Relaxed point defects in Cs2Dy2SeS3 (R-3m)

Each is one defect in a periodic cell, named by the atoms that it adds and removes. Nearby atoms may have rearranged, and its site needn't be the most stable one. Unless it was free, the lattice is the bulk crystal's, which may come from another functional.

Se in place of one Cs atom (Cs15Dy16S24Se9, charge +2, atomic moments summing to 0.6 μB), relaxed in r2SCAN+rVV10:
64
Lattice="-8.1775 -4.7213 8.1077 0 9.4425 8.1077 -8.1775 4.7213 -8.1077" pbc="T T T"
S -10.169 3.557 -5.459
S -6.185 3.558 -5.457
S -8.176 7.015 -5.462
Dy -12.115 2.44 -4.11
Dy -4.237 2.439 -4.107
Dy -8.177 9.252 -4.115
Dy -8.176 2.355 -3.971
Dy -10.217 5.887 -3.973
Dy -6.135 5.887 -3.972
Se -8.177 4.711 -2.4
Cs -8.177 0.026 0
Cs -12.233 7.055 -0.003
Cs -4.12 7.056 -0.003
Cs -12.375 -0.018 0.071
Cs -3.98 -0.018 0.07
Cs -14.366 3.437 0.066
Cs -1.986 3.434 0.067
Cs -10.23 3.524 0.064
Cs -6.12 3.524 0.063
Cs -8.175 7.082 0.065
Cs -10.167 10.714 0.068
Cs -6.19 10.719 0.07
Se -12.28 2.342 2.543
Se -4.073 2.342 2.544
Se -8.178 9.45 2.543
S -10.263 -1.189 2.601
S -6.092 -1.193 2.605
S -8.176 2.338 2.644
S -14.332 5.855 2.601
S -10.235 5.899 2.643
S -6.118 5.898 2.642
S -2.021 5.856 2.603
S -12.238 9.472 2.594
S -4.118 9.471 2.592
Dy -14.192 8.194 3.846
Dy -2.164 8.199 3.848
Dy -10.22 1.192 4.092
Dy -6.134 1.19 4.093
Dy -12.247 4.701 4.092
Dy -8.176 4.713 4.07
Dy -4.106 4.702 4.091
Dy -10.202 8.243 4.092
Dy -6.153 8.242 4.091
S -12.248 -0.043 5.547
S -4.105 -0.045 5.547
S -10.23 3.526 5.541
S -6.123 3.525 5.542
S -14.337 3.566 5.546
S -2.017 3.566 5.546
S -8.178 7.083 5.541
S -10.266 10.614 5.548
S -6.09 10.613 5.548
Se -8.178 -0.082 5.621
Se -12.327 7.105 5.618
Se -4.028 7.106 5.619
Cs -8.178 2.328 8.074
Cs -10.241 5.906 8.074
Cs -6.116 5.906 8.073
Se -8.177 4.712 10.589
Dy -8.182 7.193 11.968
S -8.176 2.518 13.686
S -10.15 5.83 13.668
S -6.222 5.817 13.679
Se -8.179 4.727 14.377

Se in place of one Cs atom (Cs15Dy16S24Se9, charge -2, atomic moments summing to 0.6 μB), relaxed in r2SCAN+rVV10:
64
Lattice="-8.1775 -4.7213 8.1077 0 9.4425 8.1077 -8.1775 4.7213 -8.1077" pbc="T T T"
S -10.193 3.548 -5.323
S -6.161 3.547 -5.321
S -8.177 7.04 -5.325
Dy -10.214 5.887 -3.95
Dy -6.141 5.887 -3.95
Dy -8.178 2.358 -3.949
Se -8.177 4.711 -2.324
Cs -10.315 3.478 0.034
Cs -6.041 3.478 0.034
Cs -8.177 7.18 0.034
Cs -6.321 10.937 -0.01
S -10.265 -1.14 2.519
S -6.09 -1.14 2.52
Se -12.306 2.329 2.522
Se -4.048 2.33 2.522
S -14.289 5.831 2.519
S -2.065 5.831 2.52
S -12.203 9.448 2.522
S -4.152 9.449 2.521
Se -8.176 9.481 2.521
S -8.177 2.352 2.593
S -10.223 5.894 2.593
S -6.131 5.895 2.593
Dy -10.232 1.156 4.045
Dy -6.122 1.157 4.045
Dy -12.286 4.711 4.045
Dy -8.177 4.713 4.045
Dy -4.069 4.711 4.045
Dy -10.228 8.272 4.045
Dy -6.126 8.271 4.045
Dy -4.089 11.795 4.045
S -10.222 3.532 5.498
S -6.133 3.532 5.499
S -8.178 7.072 5.499
Se -8.177 -0.058 5.563
S -12.203 -0.024 5.57
S -4.153 -0.023 5.571
S -14.293 3.593 5.57
S -2.062 3.593 5.569
Se -12.306 7.096 5.564
Se -4.048 7.097 5.564
S -10.268 10.565 5.574
S -6.087 10.566 5.573
Cs -10.033 -1.516 8.098
Cs -6.321 -1.515 8.098
Cs -8.177 2.244 8.056
Cs -12.266 2.352 8.098
Cs -4.089 2.353 8.098
Cs -10.313 5.947 8.056
Cs -6.041 5.948 8.056
Cs -1.857 6.216 8.098
Cs -12.646 9.434 8.098
Cs -8.177 9.435 8.099
Cs -3.709 9.434 8.099
Se 0 9.431 8.099
Se -8.177 4.712 10.408
Dy -10.211 3.538 12.039
Dy -6.144 3.537 12.039
Dy -8.178 7.061 12.038
Dy -8.177 -0.011 12.149
Dy -4.087 7.075 12.153
S -8.178 2.378 13.412
S -10.197 5.877 13.412
S -6.158 5.878 13.411

Se in place of one Dy atom (Cs16Dy15S24Se9, charge -1), loosely relaxed in r2SCAN+rVV10:
64
Lattice="-8.1775 -4.7213 8.1077 0 9.4425 8.1077 -8.1775 4.7213 -8.1077" pbc="T T T"
S -10.209 3.537 -5.538
S -6.145 3.537 -5.537
S -8.178 7.066 -5.533
Dy -10.212 5.885 -4.067
Dy -6.145 5.889 -4.069
Se -8.176 4.708 -2.493
Cs -12.245 0.003 0.007
Cs -4.112 -0.004 0.009
Cs -8.181 0.059 0.025
Cs -10.216 3.544 0.004
Cs -6.137 3.536 -0.002
Cs -14.298 3.563 0.01
Cs -2.056 3.56 0.01
Cs -8.183 7.049 0.012
Cs -12.229 7.06 0.033
Cs -4.145 7.053 0.029
Cs -10.235 10.586 0.009
Cs -6.129 10.589 0.007
Se -12.266 2.357 2.488
Se -4.087 2.353 2.487
Se -8.179 9.425 2.485
S -10.219 -1.155 2.606
S -6.141 -1.158 2.607
S -8.168 2.298 2.611
S -14.302 5.894 2.604
S -10.356 5.941 2.607
S -6.031 5.911 2.609
S -2.064 5.891 2.605
S -12.259 9.43 2.61
S -4.108 9.423 2.608
Se -8.176 4.703 2.827
Dy -8.181 -2.349 4.041
Dy -2.055 8.251 4.04
Dy -8.181 11.799 4.041
Dy -10.288 1.206 4.171
Dy -6.066 1.202 4.171
Dy -12.279 4.661 4.16
Dy -4.077 4.654 4.164
Dy -10.177 8.274 4.153
Dy -6.188 8.276 4.158
S -12.316 -0.044 5.517
S -4.037 -0.043 5.522
S -14.379 3.504 5.517
S -1.983 3.501 5.519
S -10.234 10.671 5.513
S -6.125 10.665 5.512
Se -8.179 -0.015 5.645
S -10.443 3.414 5.624
S -5.916 3.411 5.622
Se -4.073 7.084 5.65
S -8.182 7.323 5.623
Se -12.291 7.089 5.651
Cs -8.185 2.433 8.024
Cs -10.169 5.866 8.026
Cs -6.2 5.867 8.022
Se -8.181 4.723 10.594
Dy -8.179 0.013 12.143
Dy -6.132 3.531 12.149
Dy -12.255 7.068 12.137
Dy -4.1 7.069 12.138
S -8.184 2.36 13.621
S -10.222 5.896 13.615
S -6.139 5.899 13.613
Cs -8.179 4.715 16.184

Se in place of one Dy atom (Cs16Dy15S24Se9, charge -3), loosely relaxed in r2SCAN+rVV10:
64
Lattice="-8.1775 -4.7213 8.1077 0 9.4425 8.1077 -8.1775 4.7213 -8.1077" pbc="T T T"
S -8.188 7.029 -5.556
S -10.219 3.499 -5.548
S -6.161 3.486 -5.549
Dy -6.139 5.856 -4.06
Dy -12.264 2.373 -4.026
Se -8.191 4.659 -2.514
Cs -10.187 10.523 -0.045
Cs -6.094 10.499 0.002
Cs -8.17 14.127 -0.014
Cs -6.196 3.53 0.066
Cs -10.169 3.559 0.095
Cs -8.167 6.942 0.076
Cs -8.147 0.131 0.158
Se -12.327 2.295 2.405
Se -4.059 2.313 2.426
S -5.818 5.978 2.352
S -14.386 5.914 2.538
S -1.969 5.915 2.544
S -10.451 6.001 2.489
Se -8.177 9.366 2.46
S -10.242 -1.247 2.583
S -6.134 -1.192 2.622
S -8.196 2.23 2.598
S -4.096 9.407 2.607
S -12.343 9.481 2.581
Dy -10.346 8.214 3.922
Dy -8.198 -2.35 4.046
Dy -10.219 1.228 4.025
Dy -6.187 1.232 4.01
Dy -2.051 1.15 4.039
Dy -12.251 4.689 3.989
Dy -4.102 4.73 3.972
Dy -4.118 11.74 4.038
Dy -6.236 7.963 4.108
Dy -8.176 11.709 4.057
Se -7.533 5.544 5.342
S -12.315 -0.067 5.484
S -4.074 -0.02 5.505
S -10.49 3.414 5.479
S -5.843 3.402 5.51
S -14.37 3.487 5.471
S -2.002 3.493 5.473
S -10.255 10.638 5.493
S -6.14 10.568 5.495
Se -8.195 -0.004 5.638
Se -12.348 7.05 5.593
Se -3.989 7.065 5.625
S -8.454 7.655 5.73
Cs -8.149 2.623 7.821
Cs -10.17 5.843 7.948
Cs -12.178 2.394 8.05
Cs -10.248 -1.116 8.093
Cs -6.147 -1.137 8.091
Cs -4.11 2.356 8.075
Cs -12.194 9.371 8.069
Cs -4.1 9.438 8.059
Cs -5.999 6.033 8.215
Se -8.18 4.746 10.559
Dy -8.181 -0.024 12.122
Dy -10.241 3.534 12.095
Dy -6.182 3.511 12.127
S -8.179 2.346 13.612
S -10.211 5.882 13.622
S -6.158 5.882 13.626

Se in place of one Dy atom (Cs16Dy15S24Se9, charge -2, atomic moments summing to 0.6 μB), loosely relaxed in r2SCAN+rVV10:
64
Lattice="-8.1775 -4.7213 8.1077 0 9.4425 8.1077 -8.1775 4.7213 -8.1077" pbc="T T T"
S -10.22 3.525 -5.522
S -6.15 3.526 -5.525
S -8.186 7.056 -5.525
Dy -6.136 5.879 -4.051
Dy -8.192 2.355 -4.035
Dy -10.224 5.863 -4.041
Se -8.176 4.707 -2.469
Cs -12.223 0.002 0.009
Cs -8.196 0.007 0.037
Cs -4.147 -0.012 0.024
Cs -14.28 3.562 0.007
Cs -2.084 3.562 0.014
Cs -8.184 7.119 -0.02
Cs -10.255 10.568 0.034
Cs -6.124 10.575 0.023
Cs -6.186 3.542 0.087
Cs -10.134 3.579 0.13
Se -12.286 2.341 2.482
Se -4.073 2.338 2.498
S -5.847 6.005 2.53
Se -8.18 9.432 2.503
S -10.237 -1.225 2.606
S -6.133 -1.221 2.612
S -8.177 2.078 2.572
S -14.347 5.9 2.6
S -2.06 5.891 2.611
S -10.5 6.016 2.552
S -12.287 9.441 2.614
S -4.101 9.423 2.614
Se -7.968 5.14 2.785
Dy -14.312 8.245 4.046
Dy -10.208 1.219 4.092
Dy -6.152 1.207 4.101
Dy -12.244 4.681 4.114
Dy -10.203 8.233 4.121
Dy -2.067 8.242 4.051
Dy -4.073 4.634 4.173
Dy -6.185 8.282 4.165
S -12.309 -0.046 5.513
S -4.052 -0.049 5.524
S -14.36 3.514 5.503
S -1.995 3.5 5.525
S -10.234 10.659 5.526
S -6.134 10.659 5.531
S -10.402 3.434 5.568
S -5.945 3.424 5.587
S -8.183 7.326 5.62
Se -8.187 -0.05 5.667
Se -12.307 7.08 5.67
Se -4.077 7.072 5.669
Cs -12.253 2.361 8.05
Cs -8.188 2.43 7.999
Cs -6.212 5.85 8.024
Cs -10.165 5.851 8.012
Cs -4.111 2.34 8.109
Cs -0.008 9.429 8.1
Se -8.194 4.7 10.598
Dy -8.177 -0.002 12.144
Dy -12.26 7.069 12.157
Dy -8.185 7.075 12.153
Dy -4.108 7.062 12.173
S -8.191 2.349 13.634
S -10.226 5.879 13.636
S -6.155 5.878 13.639

Cs in place of one S atom (Cs17Dy16S23Se8, charge +3), loosely relaxed in r2SCAN+rVV10:
64
Lattice="-8.1775 -4.7213 8.1077 0 9.4425 8.1077 -8.1775 4.7213 -8.1077" pbc="T T T"
S -6.142 3.3 -5.638
S -10.185 3.548 -5.463
S -8.077 7.131 -5.427
Dy -6.131 5.48 -4.411
Dy -10.215 5.903 -4.045
Se -8.062 4.803 -2.516
Cs -2.084 3.511 -0.054
Cs -10.197 3.504 -0.05
Cs -6.132 3.5 0.022
Cs -8.152 -0.015 0.051
Cs -4.101 -0.016 0.053
Cs -8.194 7.051 0.119
Cs -4.07 7.069 0.138
Cs -6.116 10.648 0.116
Se -12.349 2.408 2.53
Se -4.065 2.384 2.517
S -10.024 6.029 2.473
S -2.24 6.016 2.478
Se -8.172 9.44 2.504
S -10.243 -1.18 2.626
S -6.133 -1.179 2.622
S -8.19 2.379 2.625
S -6.13 5.909 2.621
S -12.255 9.407 2.645
S -4.092 9.434 2.624
S -14.304 5.786 2.685
Dy -11.904 4.926 3.704
Dy -0.352 4.924 3.729
Dy -10.228 1.183 4.037
Dy -8.16 -2.354 4.054
Dy -4.107 -2.352 4.06
Dy -6.133 1.162 4.054
Dy -8.104 4.713 4.098
Dy -4.161 4.716 4.104
Dy -14.311 8.256 4.065
Dy -10.192 8.333 4.114
Dy -6.142 8.267 4.126
Dy -2.074 8.326 4.104
Dy -8.224 11.742 4.113
Dy -4.046 11.743 4.097
S -4.064 0.02 5.521
S -12.379 0.089 5.457
Cs -14.313 3.53 5.547
S -6.131 3.534 5.537
S -10.355 3.593 5.459
S -1.932 3.601 5.477
S -8.185 7.079 5.536
S -6.135 10.628 5.536
Se -8.208 0.016 5.626
Se -12.28 6.941 5.592
S -10.223 10.623 5.55
Se -4.083 7.078 5.652
Cs -6.138 -1.178 8.051
Cs -8.173 2.411 8.054
Cs -4.107 2.404 8.059
Cs -10.187 5.92 8.131
Cs -2.065 5.912 8.148
Cs -12.22 9.439 8.058
Cs -0.045 9.432 8.056
Cs -6.128 5.921 8.16
Se -8.185 4.691 10.623
S -8.173 2.231 13.587
S -10.215 5.902 13.645
S -6.139 5.869 13.632

Cs in place of one Se atom (Cs17Dy16S24Se7, charge +3), loosely relaxed in r2SCAN+rVV10:
64
Lattice="-8.1775 -4.7213 8.1077 0 9.4425 8.1077 -8.1775 4.7213 -8.1077" pbc="T T T"
S -10.122 3.594 -5.424
S -6.237 3.597 -5.42
S -8.179 6.95 -5.402
Dy -12.265 2.351 -4.032
Dy -4.092 2.351 -4.033
Dy -8.177 9.44 -4.024
Cs -8.183 4.628 -2.622
Cs -8.177 6.947 0.035
Cs -10.157 3.557 0.11
Cs -6.197 3.557 0.106
Se -8.177 9.171 2.343
Se -12.078 2.464 2.39
Se -4.279 2.465 2.391
S -8.178 2.348 2.633
S -10.222 5.89 2.625
S -6.135 5.89 2.622
S -12.236 9.442 2.649
S -4.121 9.442 2.648
S -10.244 -1.158 2.654
S -6.112 -1.158 2.655
S -14.303 5.872 2.656
S -2.053 5.87 2.657
Dy -8.179 11.4 3.715
Dy -13.999 1.364 3.78
Dy -2.359 1.362 3.778
Dy -8.178 -2.373 4.078
Dy -10.163 1.173 4.113
Dy -6.195 1.172 4.114
Dy -8.178 4.713 4.136
Dy -12.238 4.769 4.108
Dy -4.122 4.772 4.108
Dy -10.251 8.202 4.098
Dy -6.104 8.198 4.098
Dy -14.32 8.268 4.077
Dy -2.038 8.267 4.077
S -12.402 0.047 5.504
S -3.954 0.047 5.505
S -14.315 3.409 5.505
S -2.043 3.408 5.501
S -10.232 3.53 5.542
S -6.124 3.528 5.544
S -8.179 7.085 5.535
S -10.094 10.702 5.484
S -6.264 10.699 5.481
Se -8.18 -0.01 5.675
Se -12.266 7.083 5.665
Se -4.09 7.084 5.667
Cs -10.222 -1.16 8.105
Cs -6.134 -1.16 8.104
Cs -14.287 5.886 8.087
Cs -2.071 5.882 8.085
Cs -12.241 9.433 8.093
Cs -8.178 9.376 8.148
Cs -4.117 9.432 8.093
Cs -12.221 2.381 8.158
Cs -8.179 2.366 8.166
Cs -4.135 2.38 8.158
Cs -10.217 5.895 8.163
Cs -6.139 5.896 8.163
Se -8.178 4.722 10.632
S -8.179 2.336 13.643
S -10.245 5.911 13.644
S -6.112 5.911 13.645
Cs -8.179 4.728 16.168

Cs in place of one Dy atom (Cs17Dy15S24Se8, charge -1, atomic moments summing to 0.6 μB), relaxed in r2SCAN+rVV10:
64
Lattice="-8.1775 -4.7213 8.1077 0 9.4425 8.1077 -8.1775 4.7213 -8.1077" pbc="T T T"
S -10.206 3.551 -5.52
S -6.143 3.552 -5.52
S -8.174 7.066 -5.52
Dy -8.174 2.372 -4.049
Dy -10.21 5.898 -4.049
Dy -6.14 5.898 -4.049
Se -8.176 4.722 -2.464
Cs -12.246 0 -0.002
Cs -8.175 0.001 -0.002
Cs -4.103 0 -0.002
Cs -14.298 3.557 0
Cs -6.153 3.556 0.049
Cs -2.051 3.556 0
Cs -12.263 7.081 -0.002
Cs -10.196 3.556 0.05
Cs -8.175 7.057 0.051
S -8.175 1.978 2.513
Se -12.286 2.347 2.468
Se -4.064 2.346 2.466
S -10.545 6.097 2.512
S -5.806 6.097 2.512
Se -8.175 9.473 2.467
S -10.23 -1.232 2.586
S -6.119 -1.232 2.587
S -14.355 5.917 2.588
S -1.994 5.917 2.589
S -12.305 9.482 2.583
S -4.044 9.482 2.582
Dy -12.325 4.719 4.05
Dy -10.256 8.323 4.045
Dy -6.095 8.326 4.045
Dy -10.259 1.122 4.056
Dy -6.089 1.123 4.057
Dy -16.351 4.72 4.051
Cs -8.175 4.721 4.054
Dy -4.024 4.716 4.051
Dy -12.264 11.802 4.051
S -12.304 -0.043 5.52
S -4.045 -0.043 5.521
S -14.357 3.529 5.518
S -1.991 3.529 5.518
S -10.232 10.676 5.52
S -6.117 10.677 5.521
Se -8.175 -0.032 5.629
S -10.543 3.346 5.596
S -5.806 3.347 5.595
Se -12.287 7.095 5.629
Se -4.064 7.095 5.627
S -8.174 7.465 5.592
Cs -12.264 2.36 8.106
Cs -8.175 2.386 8.053
Cs -14.299 5.887 8.106
Cs -10.195 5.887 8.054
Cs -6.153 5.887 8.056
Cs -2.052 5.885 8.105
Se -8.174 4.719 10.557
Dy -10.203 3.552 12.152
Dy -6.146 3.55 12.152
Dy -12.264 7.081 12.158
Dy -8.175 7.061 12.152
S -8.176 2.372 13.625
S -10.21 5.895 13.628
S -6.141 5.894 13.628
Cs -8.175 4.721 16.213

Dy in place of one S atom (Cs16Dy17S23Se8, charge +1, atomic moments summing to 1.5 μB), loosely relaxed in r2SCAN+rVV10:
64
Lattice="-8.1775 -4.7213 8.1077 0 9.4425 8.1077 -8.1775 4.7213 -8.1077" pbc="T T T"
S -6.155 3.324 -5.627
S -8.271 7.112 -5.556
S -10.242 3.544 -5.503
Dy -6.412 5.602 -4.388
Se -8.245 4.682 -2.509
Cs -8.18 0.005 0.001
Cs -12.293 0.074 0.008
Cs -10.299 3.533 0.005
Cs -6.172 3.622 -0.009
Cs -2.109 3.576 -0.01
Cs -8.11 7.069 -0.014
Cs -10.196 10.608 0.047
Cs -6.127 10.582 -0.017
Cs -4.121 0.031 0.053
Cs -3.894 6.986 0.564
Se -4.128 2.415 2.511
S -14.383 5.999 2.515
S -10.072 6.017 2.49
Se -8.147 9.418 2.501
S -10.259 -1.175 2.585
S -6.172 -1.154 2.618
S -8.211 2.393 2.599
S -12.279 9.469 2.61
Se -12.419 2.44 2.655
S -6.107 5.91 2.692
S -4.087 9.416 2.691
S -1.972 5.86 2.757
Dy -12.183 5.093 3.708
Dy -10.175 1.138 3.954
Dy -8.194 -2.346 4.065
Dy -4.121 -2.334 4.054
Dy -6.155 1.194 4.062
Dy -2.106 1.175 4.063
Dy -16.318 4.72 4.098
Dy -8.156 4.764 4.067
Dy -10.209 8.343 4.068
Dy -8.234 11.739 4.075
Dy -4.118 11.776 4.073
Dy -4.085 4.708 4.174
Dy -6.149 8.282 4.153
Dy -2.034 8.281 4.175
S -12.357 0.076 5.449
S -4.133 0.025 5.522
S -6.172 3.539 5.548
S -2 3.523 5.544
S -10.361 3.595 5.488
S -8.22 7.079 5.549
S -10.26 10.637 5.538
Se -8.237 0.034 5.63
Dy -12.884 2.708 5.624
Se -12.277 7.126 5.603
S -6.161 10.648 5.563
Se -4.095 7.086 5.714
Cs -6.173 -1.161 8.094
Cs -8.228 2.406 8.1
Cs -4.078 2.44 8.058
Cs -10.305 5.911 8.123
Cs -0.058 9.41 8.067
Cs -6.179 5.919 8.157
Se -8.244 4.739 10.618
Dy -6.158 3.604 12.163
S -8.142 2.351 13.643
S -6.173 5.927 13.631
S -10.238 5.939 13.657

Dy in place of one S atom (Cs16Dy17S23Se8, charge +3, atomic moments summing to 1.3 μB), loosely relaxed in r2SCAN+rVV10:
64
Lattice="-8.1775 -4.7213 8.1077 0 9.4425 8.1077 -8.1775 4.7213 -8.1077" pbc="T T T"
S -6.163 3.309 -5.654
S -10.231 3.55 -5.468
S -8.251 7.115 -5.536
Dy -6.429 5.548 -4.431
Se -8.187 4.715 -2.497
Cs -12.295 0.082 -0.003
Cs -10.306 3.527 -0.002
Cs -6.179 3.535 0.031
Cs -2.103 3.546 -0.003
Cs -8.103 7.119 -0.027
Cs -6.136 10.536 -0.032
Cs -4.12 0.013 0.07
Cs -10.227 10.626 0.064
Cs -3.986 7.013 0.564
Se -4.119 2.41 2.521
S -10.034 6.041 2.458
Se -8.149 9.424 2.503
S -10.272 -1.177 2.599
S -6.171 -1.156 2.639
S -8.206 2.406 2.597
S -14.385 5.961 2.566
S -12.279 9.448 2.639
Se -12.452 2.47 2.741
S -6.116 5.914 2.683
S -2.043 5.897 2.702
S -4.095 9.422 2.677
Dy -12.124 5.161 3.669
Dy -10.09 1.106 3.909
Dy -0.088 4.774 4.024
Dy -8.181 -2.365 4.073
Dy -4.124 -2.34 4.06
Dy -6.129 1.189 4.074
Dy -2.11 1.18 4.072
Dy -8.126 4.78 4.066
Dy -10.196 8.367 4.085
Dy -8.256 11.726 4.085
Dy -4.113 11.728 4.065
Dy -4.115 4.7 4.182
Dy -6.157 8.277 4.165
Dy -2.041 8.297 4.18
S -4.123 0.023 5.534
S -12.398 0.104 5.465
Dy -12.757 2.659 5.542
S -6.186 3.548 5.545
S -1.998 3.546 5.537
S -10.366 3.604 5.478
S -8.215 7.08 5.546
S -6.148 10.655 5.545
Se -8.235 0.033 5.63
Se -12.274 7.093 5.609
S -10.247 10.636 5.557
Se -4.099 7.088 5.699
Cs -4.102 2.461 8.047
Cs -0.093 9.406 8.047
Cs -6.163 -1.159 8.092
Cs -8.216 2.417 8.099
Cs -10.246 5.947 8.139
Cs -8.161 9.434 8.112
Cs -6.161 5.923 8.176
Se -8.24 4.729 10.627
Dy -6.17 3.607 12.179
S -8.162 2.323 13.64
S -6.171 5.923 13.646
S -10.257 5.944 13.65

Dy in place of one S atom (Cs16Dy17S23Se8, charge +5), loosely relaxed in r2SCAN+rVV10:
64
Lattice="-8.1775 -4.7213 8.1077 0 9.4425 8.1077 -8.1775 4.7213 -8.1077" pbc="T T T"
S -8.199 7.131 -5.516
S -10.191 3.56 -5.419
Dy -6.457 5.436 -4.566
Se -8.076 4.821 -2.5
Cs -12.293 0.043 -0.033
Cs -8.141 -0.019 0.034
Cs -10.273 3.547 -0.033
Cs -2.114 3.537 -0.005
Cs -8.105 7.169 0.007
Cs -6.171 10.514 0.004
Cs -4.109 0 0.095
Cs -6.171 3.518 0.062
Cs -10.243 10.635 0.1
Cs -4.07 7.07 0.51
S -9.978 6.099 2.419
S -6.178 12.674 2.415
Se -4.107 2.416 2.539
S -10.301 -1.175 2.61
S -8.221 2.431 2.613
S -14.363 5.89 2.601
S -2.144 5.961 2.625
Se -8.155 9.43 2.551
S -6.165 -1.161 2.657
S -6.12 5.933 2.681
S -12.269 9.412 2.689
S -4.107 9.414 2.676
Se -12.516 2.502 2.758
Dy -12.021 5.232 3.554
Dy -10.041 1.077 3.907
Dy -0.237 4.856 3.902
Dy -8.168 -2.374 4.079
Dy -4.122 -2.339 4.072
Dy -6.115 1.179 4.079
Dy -2.113 1.194 4.082
Dy -8.062 4.796 4.067
Dy -10.185 8.379 4.133
Dy -8.257 11.713 4.132
Dy -4.094 11.662 4.062
Dy -4.134 4.71 4.189
Dy -6.157 8.279 4.213
Dy -2.058 8.309 4.191
Dy -12.743 2.628 5.425
S -4.103 0.035 5.543
S -12.419 0.177 5.474
S -10.461 3.587 5.48
S -6.194 3.551 5.545
S -1.966 3.576 5.519
Se -8.238 0.036 5.638
Se -12.297 6.952 5.613
S -8.222 7.058 5.565
S -10.244 10.637 5.593
S -6.132 10.675 5.567
Se -4.092 7.083 5.712
Cs -6.159 -1.163 8.045
Cs -4.114 2.487 8.026
Cs -0.123 9.398 8.021
Cs -8.206 2.42 8.104
Cs -10.22 5.947 8.17
Cs -6.144 5.923 8.202
Se -8.231 4.71 10.65
Dy -6.175 3.591 12.192
S -8.169 2.274 13.624
S -6.17 5.898 13.65
S -10.26 5.95 13.653

Dy in place of one S atom (Cs16Dy17S23Se8, charge -1), loosely relaxed in r2SCAN+rVV10:
64
Lattice="-8.1775 -4.7213 8.1077 0 9.4425 8.1077 -8.1775 4.7213 -8.1077" pbc="T T T"
S -6.161 3.365 -5.619
S -10.256 3.538 -5.517
S -8.267 7.057 -5.547
Dy -6.351 5.583 -4.238
Dy -4.113 2.372 -4.031
Se -8.288 4.651 -2.459
Cs -4.116 0.035 0.03
Cs -10.315 3.516 0.044
Cs -6.152 3.633 -0.025
Cs -2.089 3.592 -0.002
Cs -8.106 7.071 0.005
Cs -10.203 10.596 0.02
Cs -12.28 0.109 0.055
Cs -3.949 7.023 0.491
Se -4.127 2.403 2.499
S -14.344 6.017 2.534
S -10.105 6.012 2.489
Se -8.158 9.429 2.476
S -10.246 -1.175 2.579
S -6.171 -1.156 2.612
S -8.195 2.366 2.566
S -12.283 9.479 2.587
Se -12.434 2.471 2.71
S -6.112 5.906 2.665
S -1.973 5.877 2.709
S -4.086 9.432 2.673
Dy -12.14 5.08 3.888
Dy -10.162 1.151 4.01
Dy -8.203 -2.35 4.062
Dy -4.125 -2.346 4.063
Dy -6.15 1.203 4.058
Dy -2.088 1.172 4.058
Dy -16.29 4.689 4.079
Dy -8.207 4.739 4.06
Dy -4.095 4.715 4.138
Dy -10.222 8.328 4.054
Dy -6.164 8.281 4.128
Dy -2.038 8.28 4.138
Dy -8.243 11.751 4.061
S -12.339 0.062 5.448
S -10.296 3.555 5.44
S -4.14 0.02 5.522
Dy -12.966 2.782 5.522
S -6.15 3.541 5.545
S -2.013 3.524 5.523
S -8.209 7.085 5.547
S -10.264 10.642 5.531
Se -8.209 0.024 5.645
S -6.166 10.64 5.552
Se -4.1 7.088 5.692
Se -12.278 7.227 5.66
Cs -8.217 2.412 8.1
Cs -4.076 2.398 8.099
Cs -14.297 5.846 8.075
Cs -10.326 5.853 8.073
Cs -6.184 5.911 8.131
Cs -8.209 9.442 8.105
Cs -0.042 9.397 8.09
Cs -6.177 -1.162 8.153
Se -8.237 4.751 10.603
Dy -6.153 3.59 12.158
S -8.157 2.345 13.639
S -6.175 5.938 13.636
S -10.227 5.926 13.663

Dy in place of one S atom (Cs16Dy17S23Se8, charge -3), loosely relaxed in r2SCAN+rVV10:
64
Lattice="-8.1775 -4.7213 8.1077 0 9.4425 8.1077 -8.1775 4.7213 -8.1077" pbc="T T T"
S -8.21 7.066 -5.606
S -10.216 3.531 -5.55
S -6.137 3.589 -5.508
Dy -8.177 2.38 -4.064
Se -8.2 4.725 -2.503
Dy -6.111 8.323 -1.916
Cs -10.118 10.565 -0.076
Cs -8.2 0.01 -0.014
Cs -10.217 3.56 -0.034
Cs -6.117 3.666 -0.049
Cs -8.308 6.996 0.125
Cs -3.951 6.997 0.148
Se -12.237 2.346 2.399
Se -4.102 2.372 2.442
S -14.307 5.934 2.51
Se -8.173 9.439 2.486
S -10.222 -1.19 2.563
S -6.139 -1.177 2.558
S -8.166 2.367 2.559
S -10.232 5.893 2.565
S -6.131 5.908 2.618
S -2.025 5.884 2.59
S -12.253 9.439 2.561
S -4.094 9.433 2.605
Dy -12.272 -2.344 4.046
Dy -14.314 1.21 4.013
Dy -10.251 1.202 4.034
Dy -6.133 1.19 4.028
Dy -2.016 1.203 4.023
Dy -12.221 4.726 3.975
Dy -10.232 8.257 4.045
Dy -6.136 8.267 4.047
Dy -8.183 4.711 4.052
Dy -4.08 4.712 4.053
S -12.233 -0.009 5.488
S -4.093 0 5.473
S -10.208 3.527 5.505
S -6.13 3.516 5.509
S -2.078 3.52 5.501
S -8.19 7.079 5.521
S -10.233 10.627 5.497
S -6.14 10.636 5.524
Se -8.177 -0.006 5.591
Se -12.284 7.079 5.603
Se -4.081 7.077 5.636
Cs -10.22 -1.161 8.083
Cs -6.136 -1.176 8.099
Cs -8.183 2.345 8.087
Cs -4.084 2.347 8.087
Cs -10.314 5.83 8.063
Cs -6.132 5.873 8.087
Cs -12.282 9.436 8.074
Cs -4.074 9.448 8.094
Cs -14.297 6.083 8.27
Se -8.196 4.724 10.549
Dy -8.191 -0.009 12.121
Dy -6.139 3.492 12.123
Dy -8.182 7.076 12.131
Dy -4.084 7.076 12.134
Dy -10.21 3.531 12.154
S -8.174 2.395 13.597
S -10.21 5.905 13.605
S -6.141 5.898 13.581
Cs -8.167 4.72 16.191
